Relaxed structures: Ni3Sn4 with Pb on 2 of 12 Sn sites

The cell and atoms relaxed within their starting symmetry. The learned potential PET-MAD chose the sites of any additives.

The crystal (Ni9Pb2Sn10), relaxed in r2SCAN:
{"group": "P-1", "cell": {"a": 6.626, "b": 7.292, "c": 8.683, "alpha": 74.18, "beta": 72.82, "gamma": 76.94}, "sites": [["Ni", "1c", 0, 0.5, 0], ["Ni", "2i", 0.0062, 0.8295, 0.1053], ["Ni", "2i", 0.325, 0.8364, 0.2239], ["Ni", "2i", 0.326, 0.1746, 0.3275], ["Ni", "2i", 0.339, 0.4953, 0.4343], ["Pb", "2i", 0.3559, 0.826, 0.5361], ["Sn", "2i", 0.0373, 0.2791, 0.5685], ["Sn", "2i", 0.0414, 0.1553, 0.188], ["Sn", "2i", 0.2976, 0.3891, 0.7645], ["Sn", "2i", 0.3022, 0.5142, 0.1328], ["Sn", "2i", 0.3726, 0.9438, 0.8995]]}
